Relaxed structures: Hf3Y on amorphous HfO2

The learned potential PET-MAD made the oxide and the electrode by melting and quenching. DFT then relaxed the atoms toward forces of 0.1 eV/Å.

A periodic stack of oxide and electrode (Hf78O84Y12), relaxed in r2SCAN:
174
Lattice="10.5 0 0 0 10.5 0 0 0 25.6679" pbc="T T T"
O 8.946 3.403 0.095
Hf 3.926 5.981 0.073
Hf 5.481 0.483 0.348
O 1.3 2.444 0.78
O 6.973 9.514 0.838
Hf 6.92 7.342 0.871
O 0.166 8.112 1.042
O 0.752 4.965 1.445
O 9.078 1.086 1.527
O 5.623 5.905 1.46
O 3.469 4.457 1.568
O 3.245 7.099 1.632
O 4.633 9.773 1.842
Hf 10.415 9.969 1.916
O 1.869 10.077 1.929
O 8.55 6.758 2.065
O 6.002 1.428 2.19
Hf 0.051 6.556 2.34
Hf 1.96 3.435 2.444
O 6.488 7.897 2.837
Hf 3.16 8.833 2.822
Hf 4.375 5.637 3.024
Hf 6.682 9.89 2.953
O 8.819 9.198 3.085
Hf 9.044 2.073 3.276
O 2.917 1.969 3.52
O 0.145 3.325 3.461
O 1.3 7.694 3.455
O 10.439 0.581 3.83
Hf 4.91 1.984 3.784
O 5.277 4.021 3.94
O 2.55 4.871 3.944
O 9.663 5.879 4.07
O 4.227 7.337 4.142
Hf 8.052 7.287 4.074
O 7.777 0.837 4.222
O 5.206 0.039 4.339
O 8.061 3.519 4.354
O 2.436 9.745 4.69
O 6.627 6.166 5.131
O 7.22 8.987 5.058
Hf 9.864 4.278 5.229
O 9.695 8.082 5.234
Hf 9.086 9.988 5.183
Hf 1.639 1.083 5.412
Hf 1.285 8.256 5.447
Hf 6.542 4.15 5.749
O 5.745 2.174 5.759
O 10.419 2.321 5.83
Hf 2.66 4.692 5.922
O 2.732 2.689 6.062
Hf 4.908 7.03 6.106
Hf 6.139 0.046 6.183
O 2.716 6.847 6.159
O 0.385 10.081 6.266
O 0.742 5.162 6.411
O 4.606 4.878 6.516
O 8.453 4.308 6.745
O 5.107 8.854 6.754
O 8.107 0.239 6.951
Y 9.107 2.148 7.58
Y 4.253 2.304 7.672
Hf 1.307 6.576 7.969
Hf 0.591 9.451 8.306
Y 3.817 9.569 8.422
Hf 8.065 4.998 8.723
Y 4.461 5.268 9.209
Hf 8.031 10.211 9.288
Hf 6.434 7.616 9.398
Hf 1.459 1.48 9.677
Hf 9.517 7.456 9.862
Hf 6.514 2.886 10.094
Hf 2.178 7.704 10.519
Y 1.186 4.669 10.62
Hf 9.195 2.6 10.724
Hf 5.62 0.08 10.884
Hf 3.788 2.513 11.173
Hf 10.322 10.059 11.237
Y 7.492 5.462 11.869
Hf 7.631 8.54 11.855
Hf 4.774 7.89 12.088
Hf 2.752 10.181 12.133
Hf 0.997 2.007 12.487
Hf 3.922 5.089 12.612
Hf 10.377 7.369 12.685
Hf 8.212 0.676 13.011
Y 6.177 3.062 13.652
Hf 5.5 10.277 13.814
Hf 2.426 7.266 14.013
Hf 1.291 4.605 14.137
Hf 9.333 3.049 14.219
Hf 3.265 1.814 14.318
Hf 0.502 10.156 14.341
Hf 8.156 8.71 14.761
Hf 9.023 5.955 14.87
Y 5.626 6.619 15.061
Hf 3.284 9.39 15.436
Hf 3.623 4.121 15.954
Hf 0.999 2.577 16.304
Hf 0.323 8.145 16.278
Hf 5.427 1.667 16.438
Y 8.688 0.578 16.565
Y 7.696 3.958 17.023
Hf 5.759 9.345 17.075
Hf 0.296 5.431 17.213
Hf 8.139 7.195 17.361
Y 2.803 0.624 18.031
Y 3.483 6.804 17.956
O 6.499 2.763 18.49
O 8.584 0.556 18.792
Hf 4.582 3.474 18.801
O 6.302 9.399 19.036
O 0.505 5.371 19.286
Hf 6.637 0.88 19.419
Hf 1.496 3.596 19.442
O 7.757 7.034 19.391
O 3.248 4.98 19.558
O 4.865 7.273 19.628
Hf 10.307 0.488 19.736
O 3.131 2.287 19.864
O 10.458 2.461 20.125
O 1.888 10.385 20.114
Hf 9.513 6.388 20.223
O 5.707 4.588 20.361
O 10.139 8.876 20.457
Hf 6.532 8.12 20.615
O 7.496 1.95 21.009
O 8.884 4.572 20.965
Hf 4.295 5.944 21.049
O 5.219 0.783 21.086
Hf 1.561 8.567 21.213
Hf 3.302 0.837 21.371
O 2.506 6.818 21.432
Hf 7.099 3.83 21.498
O 7.321 9.838 21.491
O 1.306 3.884 21.671
O 9.972 0.697 21.764
O 8.209 7.42 21.869
O 0.125 6.661 21.977
O 3.283 9.41 22.017
Hf 10.085 2.8 22.122
O 5.271 7.504 22.191
Hf 9.177 9.304 22.416
O 3.694 4.763 22.596
Hf 6.739 0.954 22.781
O 5.696 2.803 22.913
Hf 1.65 5.499 22.875
O 0.772 9.138 22.908
O 2.782 1.646 23.127
O 7.263 5.073 23.061
O 8.242 2.639 23.27
O 10.11 4.493 23.423
Hf 8.982 6.296 23.496
Hf 4.249 8.56 23.682
O 8.302 0.065 23.774
Hf 3.986 3.236 23.911
O 5.393 10.255 23.978
O 0.28 2.122 24.125
O 9.34 8.176 24.148
O 2.786 7.074 24.229
O 2.332 4.347 24.634
Hf 7.175 3.965 24.738
O 0.431 6.251 24.667
Hf 0.886 8.281 24.807
O 2.636 9.585 24.806
Hf 1.941 0.983 25.022
Hf 9.028 1.375 25.125
O 5.189 4.382 25.059
O 5.252 7.488 25.139
O 6.876 1.785 25.199
Hf 0.361 4.061 25.33
O 7.875 5.928 25.258
O 3.849 1.684 25.482
O 0.129 10.407 25.496

A periodic stack of oxide and electrode (Hf78O84Y12), relaxed in r2SCAN:
174
Lattice="10.5 0 0 0 10.5 0 0 0 25.1433" pbc="T T T"
Hf 5.385 3.189 0.028
O 6.724 8.842 0.048
Hf 7.186 0.322 0.213
O 0.757 1.042 0.187
O 4.786 1.161 0.23
O 9.338 7.952 0.286
O 7.182 2.27 0.711
Hf 2.497 7.364 0.713
O 3.85 8.934 0.732
O 1.034 5.755 0.777
O 3.872 3.214 1.366
O 8.802 10.454 1.44
Hf 5.492 8.206 1.637
O 4.08 6.539 1.693
O 6.964 6.768 1.725
O 9.496 3.485 1.767
O 6.032 4.264 1.76
O 2.64 0.478 1.891
Hf 10.244 1.452 1.856
O 6.055 10.326 2.043
O 1.452 8.335 2.081
Hf 9.855 8.514 2.245
Hf 4.381 1.366 2.399
Hf 0.161 4.968 2.51
O 9.514 6.509 2.594
Hf 7.534 3.283 2.695
Hf 4.247 4.758 2.727
O 0.199 10.405 3.067
O 2.204 5.114 3.223
O 8.179 8.657 3.343
O 8.662 1.624 3.371
O 0.759 2.463 3.49
O 6.166 1.934 3.574
O 5.691 8.194 3.632
Hf 2.09 9.66 3.615
Hf 7.383 0.039 3.65
O 3.832 2.954 3.849
Hf 7.385 6.816 3.942
O 3.941 0.096 3.987
O 7.981 4.726 4.007
O 0.427 8.082 4.25
O 5.383 5.48 4.253
O 3.104 8.058 4.534
O 0.256 4.998 4.7
Hf 2.01 3.437 4.8
Hf 1.7 6.634 4.908
Hf 10.142 1.298 4.974
O 8.804 10.26 5.265
O 6.241 10.471 5.338
O 1.123 10.258 5.414
Hf 4.941 8.692 5.46
Hf 4.709 1.465 5.576
O 8.785 6.927 5.603
O 2.772 1.887 5.791
O 8.972 2.74 5.844
O 2.884 5.051 5.829
Hf 9.007 4.786 6.036
Hf 10.146 8.761 6.121
Hf 5.066 5.194 6.253
O 3.885 10.157 6.528
O 5.032 3.206 6.575
O 1.126 7.154 6.706
O 7.047 5.157 6.827
O 4.649 7.13 6.834
Hf 7.604 0.173 7.073
Hf 1.835 0.724 7.186
Y 7.482 7.431 7.399
Hf 9.97 2.44 7.756
Y 1.757 4.935 7.866
Hf 4.534 10.235 8.481
Hf 4.88 2.597 8.637
Y 1.415 7.963 8.82
Hf 4.583 7.378 8.906
Hf 6.88 4.716 9.01
Hf 9.823 10.177 8.983
Hf 9.655 4.5 9.572
Hf 1.855 2.822 9.731
Hf 7.744 1.737 9.896
Hf 7.039 9.286 9.873
Hf 2.144 0.059 10.226
Hf 3.997 4.967 10.401
Hf 9.235 7.283 10.354
Hf 5.213 0.604 11.294
Hf 1.174 5.593 11.332
Hf 6.426 6.678 11.284
Hf 6.141 3.417 11.825
Hf 0.188 9.37 11.892
Y 10.239 2.104 11.978
Y 3.618 8.063 11.959
Hf 8.7 5.032 12.365
Y 2.908 2.193 12.48
Hf 7.798 10.496 12.535
Hf 8.43 7.789 13.428
Hf 3.17 5.038 13.519
Hf 6.013 5.586 14.034
Hf 5.224 1.421 14.313
Hf 7.953 2.508 14.278
Hf 5.884 8.751 14.33
Hf 2.751 10.026 14.281
Hf 10.095 0 14.4
Hf 0.494 3.991 14.448
Y 0.828 7.193 14.355
Hf 3.759 7.318 15.411
Y 8.544 5.252 15.618
Hf 2.539 2.136 15.742
Hf 7.66 10.481 16.085
Hf 9.868 2.138 16.472
Hf 4.537 10.243 16.623
Y 5.448 3.803 16.881
Y 1.298 9.977 17.215
Y 6.587 7.318 17.342
Y 1.722 4.843 17.606
O 6.71 10.211 18.043
O 9.379 2.969 18.428
Hf 3.447 1.966 18.682
O 5.562 2.395 18.711
Hf 7.651 1.648 18.827
O 3.938 10.472 18.766
O 5.023 7.899 18.9
O 5.155 4.919 19.045
Hf 8.545 4.919 19.034
O 10.482 5.358 18.974
O 1.116 0.229 19.341
O 1.989 3.284 19.292
O 7.529 6.716 19.283
O 2.397 6.206 19.357
Hf 0.378 2.094 19.51
Hf 5.572 9.763 19.614
Hf 4.225 6.395 19.981
O 7.582 3.485 20.11
O 9.79 7.894 20.065
O 9.182 1.01 20.309
O 6.576 0.798 20.515
Hf 5.534 3.453 20.556
Hf 0.691 6.383 20.563
Hf 0.049 9.655 20.671
O 3.914 2.235 20.849
O 1.683 8.298 20.838
Hf 8.029 7.458 21.081
O 9.051 5.605 21.247
O 6.265 8.626 21.244
O 4.006 4.71 21.366
O 0.965 2.203 21.487
O 6.404 5.562 21.725
O 8.77 9.437 21.763
O 1.423 5.082 21.934
O 4.112 7.297 21.935
Hf 7.822 1.069 22.097
Hf 2.637 3.207 22.163
O 6.523 2.81 22.373
Hf 7.945 4.352 22.589
O 0.648 10.094 22.56
O 9.064 2.634 22.684
Hf 2.351 8.249 22.737
O 0.285 7.333 22.805
Hf 4.81 5.606 23.084
O 7.901 7.681 23.208
Hf 5.684 8.797 23.192
O 3.82 9.566 23.292
O 6.503 0.15 23.365
Hf 0.312 1.652 23.405
O 2.493 1.521 23.463
Hf 9.688 8.895 23.653
O 4.029 3.874 23.773
O 8.968 0.38 23.941
O 0.943 3.523 23.878
Hf 0.637 5.445 23.891
O 2.637 6.533 23.944
O 9.075 5.337 24.095
O 6.566 4.796 24.226
O 5.502 7.063 24.304
O 1.589 8.922 24.596
Hf 2.822 0.18 24.949
Hf 7.589 6.646 24.957

A periodic stack of oxide and electrode (Hf78O84Y12), relaxed in r2SCAN:
174
Lattice="10.5 0 0 0 10.5 0 0 0 25.4" pbc="T T T"
Hf 2.93 6.379 0.064
Hf 7.617 6.634 0.174
O 1.366 7.96 0.215
Hf 1.006 3.827 0.343
O 9.598 6.752 0.516
O 7.373 3.333 0.846
Hf 2.205 9.809 0.762
Hf 5.274 9.246 1.017
O 4.464 2.63 1.087
O 9.577 9.2 1.35
O 3.91 0.175 1.371
O 10.01 2.997 1.446
Hf 9.889 0.832 1.492
O 1.511 5.756 1.468
O 6.74 7.902 1.535
Hf 6.284 1.767 1.564
O 6.92 10.356 1.571
O 4.107 5.921 1.709
O 7.369 5.573 1.936
O 2.166 3.501 2.034
O 1.37 0.873 2.108
Hf 0.41 7.422 2.106
Hf 8.51 3.848 2.623
O 1.729 8.965 2.557
Hf 3.239 1.903 2.727
O 4.631 8.396 2.813
O 7.826 1.978 2.935
Hf 5.733 6.566 2.901
Hf 7.987 9.076 2.976
Hf 2.774 5.12 3.185
O 5.201 1.432 3.267
O 9.546 0.066 3.406
O 9.474 7.673 3.485
O 9.904 4.915 3.758
O 1.753 6.865 3.803
O 3.857 3.528 3.965
O 3.219 0.02 4.121
O 7.06 7.545 4.067
Hf 1.03 0.2 4.271
O 7.315 4.553 4.254
O 4.36 6.353 4.388
Hf 3.202 8.376 4.378
O 7.101 10.207 4.405
O 1.718 2.123 4.516
Hf 8.559 6.287 4.69
Hf 8.451 1.306 4.925
Hf 5.219 0.466 5.014
O 1.825 4.732 5.073
Hf 0.067 3.454 5.307
O 1.387 9.005 5.396
O 6.509 1.98 5.587
O 10.228 0.649 5.802
O 4.715 9.002 5.791
Hf 3.159 3.266 5.905
Hf 1.04 6.604 5.888
Hf 6.804 3.901 6.105
O 7.082 6.069 6.242
O 3.939 1.427 6.426
O 8.758 2.908 6.376
O 10.029 5.246 6.395
O 2.96 7.142 6.404
O 4.856 4.431 6.552
Hf 5.046 6.787 6.607
O 1.375 2.982 6.981
Y 0.159 9.599 7.401
Y 8.477 6.71 7.836
Hf 4.454 9.615 7.868
Y 0.499 4.479 8.425
Hf 2.459 7.051 8.645
Y 2.675 1.752 8.653
Y 8.13 2.35 8.846
Y 4.973 4.207 8.919
Hf 7.532 9.395 9.082
Hf 5.164 7.494 9.645
Hf 2.448 9.601 10.257
Hf 10.135 7.949 10.432
Hf 5.671 0.326 10.52
Hf 7.3 5.522 10.467
Hf 2.537 4.341 10.796
Hf 0.841 1.775 11.026
Hf 6.246 3.04 11.803
Y 10.001 4.668 11.926
Hf 7.062 8.217 11.9
Y 8.749 0.361 11.963
Hf 3.504 1.74 12.111
Hf 4.839 5.775 12.11
Hf 1.999 7.025 12.066
Hf 1.389 9.938 13.172
Hf 4.163 8.68 13.275
Hf 7.381 5.47 13.536
Hf 9.683 7.675 13.626
Hf 5.941 0.51 13.77
Hf 2.416 4.484 13.761
Hf 0.4 2.181 14.135
Hf 5.249 3.484 14.67
Hf 3.166 1.32 14.975
Hf 6.807 8.177 15
Hf 8.112 2.807 15.071
Hf 10.097 5.102 15.209
Hf 4.471 6.331 15.277
Hf 1.785 7.558 15.316
Hf 8.646 10.346 15.314
Hf 4.274 9.424 16.279
Hf 7.113 5.351 16.404
Hf 0.902 10.371 16.388
Hf 9.327 7.761 16.676
Y 2.758 3.692 17.058
Y 6.152 2.127 17.597
Y 9.661 3.025 17.983
O 0.296 0.565 18.203
Hf 6.372 7.912 18.237
O 6.476 5.632 18.363
O 4.802 9.507 18.433
Hf 8.83 10.221 18.627
O 4.458 3.386 18.736
Y 2.637 8.255 18.782
O 1.357 3.174 18.939
O 7.583 3.293 19.116
Hf 4.562 5.531 19.119
O 7.117 0.718 19.217
O 9.764 4.929 19.311
Hf 1.245 5.213 19.682
Hf 7.869 5.224 19.833
Hf 1.155 1.313 19.874
O 9.564 1.604 20.001
Hf 5.537 10.214 20.212
O 1.238 7.161 20.301
O 1.716 9.831 20.328
O 9.406 9.209 20.41
O 3.206 1.404 20.46
Hf 4.357 3.049 20.744
O 3.167 4.896 20.726
Hf 7.817 2.126 20.833
O 5.773 4.79 20.853
Hf 7.649 8.204 20.92
O 5.812 1.756 21.147
Hf 0.507 8.615 21.489
O 8.268 6.329 21.593
O 8.176 3.963 21.733
O 0.756 4.644 21.664
O 4.27 9.487 21.752
O 6.971 9.926 21.83
O 0.967 1.357 21.986
O 5.967 7.36 22.043
Hf 2.801 0.301 22.282
O 3.421 3.04 22.6
Hf 6.498 5.504 22.681
O 8.255 1.597 22.811
Hf 2.481 4.825 22.782
Hf 9.774 5.24 22.884
O 10.293 7.268 22.965
O 1.726 9.284 22.993
O 9.588 9.932 23.165
O 3.273 6.615 23.321
Hf 4.687 8.142 23.3
O 5.872 3.745 23.59
Hf 10.392 1.376 23.686
Hf 7.513 10.316 23.771
O 3.565 0.746 24.031
O 9.763 3.378 24.009
O 8.037 5.21 24.099
O 0.976 5.279 24.199
Hf 7.701 3.012 24.31
O 5.819 6.548 24.42
O 5.769 9.432 24.395
Hf 4.333 2.568 24.468
O 8.076 8.411 24.514
Hf 10.107 8.536 24.624
O 1.472 2.273 24.714
O 6.221 1.498 24.754
O 3.188 4.413 24.805
O 8.756 1.121 25.178
O 0.542 10.48 25.205
O 3.748 8.308 25.394

A periodic stack of oxide and electrode (Hf78O84Y12), relaxed in r2SCAN:
174
Lattice="10.5 0 0 0 10.5 0 0 0 25.0823" pbc="T T T"
O 9.677 0.698 0.028
O 9.026 8.778 0.146
O 4.867 0.6 0.192
Hf 5.913 4.709 0.208
Hf 3.338 2.012 0.463
Hf 3.615 7.48 0.563
Hf 7.54 7.505 0.808
O 1.459 1.264 0.898
O 7.317 0.208 1.129
O 9.473 6.428 1.145
O 9.133 3.221 1.16
O 5.61 8.162 1.28
O 1.918 6.572 1.424
O 4.424 5.793 1.491
O 0.678 9.417 1.542
O 3.284 9.171 1.55
O 7.116 5.713 1.826
Hf 7.484 2.259 1.907
O 5.762 3.464 1.947
Hf 5.29 10.098 1.94
O 3.04 3.304 2.001
Hf 9.284 9.91 2.004
Hf 9.265 4.903 2.439
O 3.665 0.932 2.473
O 0.613 4.064 2.663
Hf 2.658 5.16 2.744
O 8.109 8.412 2.658
Hf 1.955 10.3 2.882
O 8.907 1.135 2.971
O 6.169 1.28 3.262
Hf 5.633 5.366 3.305
O 7.889 3.71 3.392
Hf 4.441 2.643 3.476
O 5.298 9.425 3.847
O 10.407 9.659 3.907
O 1.21 1.322 4.113
O 9.174 6.1 4.119
O 3.807 6.299 4.166
O 2.559 9.014 4.337
O 1.296 5.519 4.439
Hf 1.05 3.292 4.52
Hf 8.066 7.791 4.56
O 6.246 6.992 4.653
O 3.088 3.667 4.776
O 5.742 3.893 4.754
Hf 9.504 0.82 4.925
Hf 4.358 8.123 5.044
O 9.7 2.883 5.132
O 7.978 9.746 5.1
Hf 6.162 0.336 5.247
O 4.405 1.437 5.27
Hf 7.702 3.572 5.5
Hf 0.965 8.95 5.682
O 7.765 1.544 5.897
Hf 2.804 5.496 5.969
Hf 10.27 5.899 6.01
O 9.6 7.881 6.016
O 1.523 7.112 6.338
O 5.273 9.33 6.394
O 1.065 4.272 6.46
O 8.411 5.156 6.465
O 10.447 0.066 6.602
Hf 4.63 3.136 6.567
O 4.023 7.043 6.912
Hf 4.224 0.282 7.612
Hf 6.823 1.925 7.956
Y 9.059 9.149 7.99
Hf 2.389 7.913 8.153
Hf 1.321 0.2 8.305
Y 5.689 8.092 8.373
Y 1.6 3.655 8.518
Y 7.651 5.018 8.549
Hf 4.196 5.285 8.713
Hf 4.389 2.403 9.606
Y 0.012 6.341 9.976
Hf 6.481 0.28 10.194
Y 9.334 2.063 10.363
Hf 3.432 9.606 10.377
Hf 0.258 9.606 10.921
Hf 5.708 6.063 10.996
Hf 8.08 8.341 11.136
Hf 1.89 1.476 11.201
Hf 2.939 6.961 11.29
Hf 6.603 3.236 11.505
Hf 3.2 4.13 11.571
Hf 8.211 5.679 12.402
Hf 4.621 1.078 12.574
Hf 5.431 8.452 12.655
Hf 0.355 7.253 12.832
Hf 7.637 0.591 12.905
Hf 0.356 4.041 12.954
Hf 2.666 9.328 13.393
Hf 0.252 0.912 13.777
Hf 5.432 4.868 13.83
Hf 8.947 8.946 14.043
Hf 2.571 6.022 14.07
Hf 2.732 2.814 14.218
Hf 8.164 3.541 14.354
Hf 7.095 7.026 14.925
Hf 5.614 9.924 15.037
Hf 5.735 2.16 15.158
Hf 10.014 5.718 15.361
Hf 8.328 0.814 16.005
Y 0.88 8.587 15.999
Hf 0.279 2.763 16.127
Y 4.402 7.55 16.644
Y 2.965 0.85 16.681
Y 2.628 4.589 16.988
Y 6.467 4.683 17.198
O 9.578 1.711 17.532
Y 8.163 8.485 17.505
Hf 5.937 0.541 17.768
O 0.125 8.684 18.143
Hf 0.111 0.215 18.479
O 7.981 4.121 18.779
O 3.936 0.481 19.005
Hf 8.166 2.185 19.033
O 1.872 5.568 19.011
O 3.945 7.774 18.982
Hf 0.276 6.859 19.123
O 6.401 9.377 19.171
O 6.113 2.024 19.25
O 3.498 3.815 19.287
O 5.969 5.571 19.502
O 8.661 7.462 19.532
Hf 4.014 5.824 19.568
O 8.824 10.498 19.748
Hf 1.291 3.667 19.84
O 10.177 2.44 19.997
Hf 4.484 9.333 20.056
Hf 4.369 2.233 20.181
Hf 7.889 5.595 20.195
O 10.007 5.232 20.298
O 0.809 0.096 20.409
O 1.05 7.591 20.691
Hf 7.694 8.945 20.721
O 2.375 2.237 20.943
O 7.871 1.953 21.174
Hf 9.699 1.019 21.472
O 2.991 9.045 21.546
O 4.37 0.654 21.603
O 3.641 6.227 21.555
O 7.321 7.074 21.574
O 5.758 8.993 21.691
Hf 2.242 0.418 21.785
O 5.035 3.32 21.82
O 1.521 4.489 21.815
O 8.016 4.545 21.962
Hf 2.092 7.327 22.327
O 8.632 9.888 22.289
Hf 10.088 4.731 22.436
Hf 6.853 2.913 22.614
O 0.549 0.351 22.926
O 9.785 2.641 22.992
O 0.063 6.639 22.956
Hf 5.926 7.173 23.001
Hf 3.302 4.344 23.11
O 6.571 0.948 23.306
Hf 4.906 10.187 23.394
O 5.04 5.457 23.552
O 2.903 0.274 23.824
O 4.242 8.171 23.806
O 2.497 5.939 24.033
O 6.658 8.839 24.107
O 2.035 2.973 24.159
Hf 8.017 10.3 24.19
O 1.606 8.262 24.271
O 7.125 6.273 24.39
O 0.012 4.648 24.486
O 7.111 3.278 24.596
O 4.417 3.399 24.585
Hf 1.103 10.146 24.735
Hf 0.081 2.653 24.898
Hf 0.533 6.542 24.968

A periodic stack of oxide and electrode (Hf78O84Y12), relaxed in r2SCAN:
174
Lattice="10.5 0 0 0 10.5 0 0 0 25.4127" pbc="T T T"
Hf 4.827 10.41 0.01
Hf 6.237 4.363 0.209
Hf 7.804 1.402 0.373
Hf 1.535 1.526 0.368
Hf 0.013 8.931 0.471
O 8.036 5.443 0.553
O 9.564 2.425 0.973
O 8.995 10.323 1.054
O 9.113 7.727 1.342
O 1.317 10.226 1.292
O 6.593 2.713 1.461
O 6.489 0.046 1.592
O 2.497 5.404 1.73
O 6.83 7.664 1.742
O 3.884 10.065 1.713
O 10.176 4.894 1.759
O 1.148 7.803 1.835
O 6.067 5.066 2.185
O 1.415 2.297 2.294
Hf 7.993 9.226 2.424
Hf 7.973 6.046 2.498
Hf 10.038 3.171 2.831
Hf 2.382 9.094 2.828
O 4.3 1.903 2.896
Hf 1.037 6.072 2.933
Hf 5.272 0.153 3.256
Hf 5.806 3.379 3.301
O 8.294 4.187 3.61
O 9.624 6.495 3.75
O 4.238 8.938 3.779
Hf 2.628 2.615 3.888
O 6.672 1.581 3.993
O 9.316 9.493 3.963
O 1.709 10.438 4.035
O 0.984 4.155 4.05
O 6.727 9.364 4.14
O 4.017 3.981 4.224
O 2.033 7.258 4.245
O 9.575 1.927 4.434
O 7.189 6.771 4.473
Hf 5.343 7.85 5.046
Hf 0.164 0.304 5.223
O 6.377 3.788 5.313
Hf 8.767 5.665 5.36
O 1.507 2.059 5.506
Hf 7.805 2.252 5.52
O 4.493 6.147 5.664
Hf 8.305 8.877 5.694
O 8.324 0.323 6.189
Hf 4.652 4.272 6.237
O 0.26 5.851 6.158
Hf 2.453 6.729 6.2
O 3.647 8.351 6.223
O 10.371 9.069 6.31
Hf 0.592 3.769 6.382
O 8.932 3.882 6.375
O 2.536 4.608 6.458
O 6.354 8.6 6.624
O 8.454 7.013 6.835
Hf 2.517 1.406 7.239
O 7.063 2.167 7.48
Y 4.503 9.431 7.865
Hf 0.969 9.48 8.035
Y 10.241 6.617 8.233
Hf 8.192 0.574 8.37
Y 8.02 3.862 8.627
Hf 2.575 3.993 8.585
Y 7.1 7.684 8.607
Hf 5.23 2.254 8.686
Hf 0.413 1.6 9.434
Hf 4.964 5.225 9.828
Hf 2.385 6.95 9.755
Hf 3.032 0.396 10.036
Hf 9.528 9.47 10.389
Hf 6.245 10.455 10.595
Y 10.433 4.225 10.936
Hf 4.564 8.223 11.123
Hf 7.585 6.007 11.225
Hf 8.609 1.6 11.328
Hf 6.172 3.061 11.52
Y 3.152 3.205 11.681
Hf 10.354 6.935 11.785
Hf 1.737 9.066 12.021
Hf 0.766 1.392 12.495
Hf 2.624 6.24 12.726
Hf 6.733 8.565 13.034
Hf 4.207 0.245 13.067
Hf 5.522 5.621 13.063
Hf 9.532 9.405 13.38
Hf 7.992 3.694 13.702
Hf 8.441 6.518 14.046
Hf 7.074 0.818 14.068
Hf 0.397 4.264 14.154
Hf 5.208 2.85 14.67
Hf 0.674 7.167 14.673
Hf 4.262 7.968 14.686
Hf 2.455 2.375 14.771
Hf 9.797 1.4 15.08
Y 1.837 9.92 15.528
Hf 2.933 5.198 15.562
Hf 4.932 0.223 16.154
Y 8.221 9.203 16.242
Y 6.165 5.671 16.317
Hf 7.197 2.14 16.831
Y 0.723 3.228 17.32
Y 9.738 6.392 17.446
Hf 4.118 2.996 17.455
O 7.578 6.048 17.939
Y 2.851 7.267 18.03
O 8.911 8.322 18.515
Hf 2.03 0.249 18.65
O 2.295 2.341 18.74
O 9.709 4.473 18.875
O 7.507 2.194 19.082
O 0.789 6.774 19.101
Hf 6.917 7.838 19.066
Hf 7.707 4.398 19.233
O 4.835 7.732 19.259
O 6.693 9.944 19.368
O 0.083 10.47 19.385
O 4.762 3.152 19.454
O 3.926 0.331 19.602
O 2.207 8.887 19.631
Hf 8.58 0.438 19.793
Hf 5.693 1.35 19.898
Hf 0.022 8.482 20.03
O 2.712 5.024 20.213
Hf 0.534 5.167 20.348
O 7.033 6.131 20.28
Hf 4.135 9.038 20.516
Hf 3.059 2.928 20.627
O 1.006 3.245 21.003
O 8.666 9.274 21.059
O 7.884 3.939 21.26
O 9.41 1.488 21.352
O 7.055 0.965 21.477
O 4.576 1.92 21.662
O 2.118 0.776 21.838
O 0.58 8.686 21.942
Hf 3.136 5.828 22.046
O 5.093 6.237 22.03
O 3.196 8.055 22.025
O 5.498 9.317 22
Hf 7.029 5.626 22.244
O 1.135 5.891 22.161
Hf 0.476 1.888 22.374
O 3.137 3.86 22.611
Hf 7.892 2.499 22.731
Hf 7.484 9.654 22.663
O 7.1 7.612 22.865
O 6.138 3.818 23.138
Hf 1.975 9.603 23.098
Hf 10.317 7.066 23.16
O 9.79 3.188 23.324
Hf 4.947 7.757 23.476
Hf 4.496 2.629 23.566
O 8.693 5.802 23.606
O 8.216 0.711 23.843
O 3.344 6.407 24.046
O 0.755 0.58 24.108
O 9.07 8.525 24.177
O 3.708 9.295 24.211
O 1.128 8.302 24.361
O 5.876 1.417 24.553
O 5.966 6.243 24.639
O 7.828 3.24 24.742
O 0.524 5.825 24.716
O 6.252 9.027 24.687
O 3.326 1.365 24.893
O 1.272 3.408 25.077
Hf 9.707 4.306 25.094
Hf 7.613 7.369 25.091
O 4.268 3.967 25.194
Hf 2.459 5.075 25.264
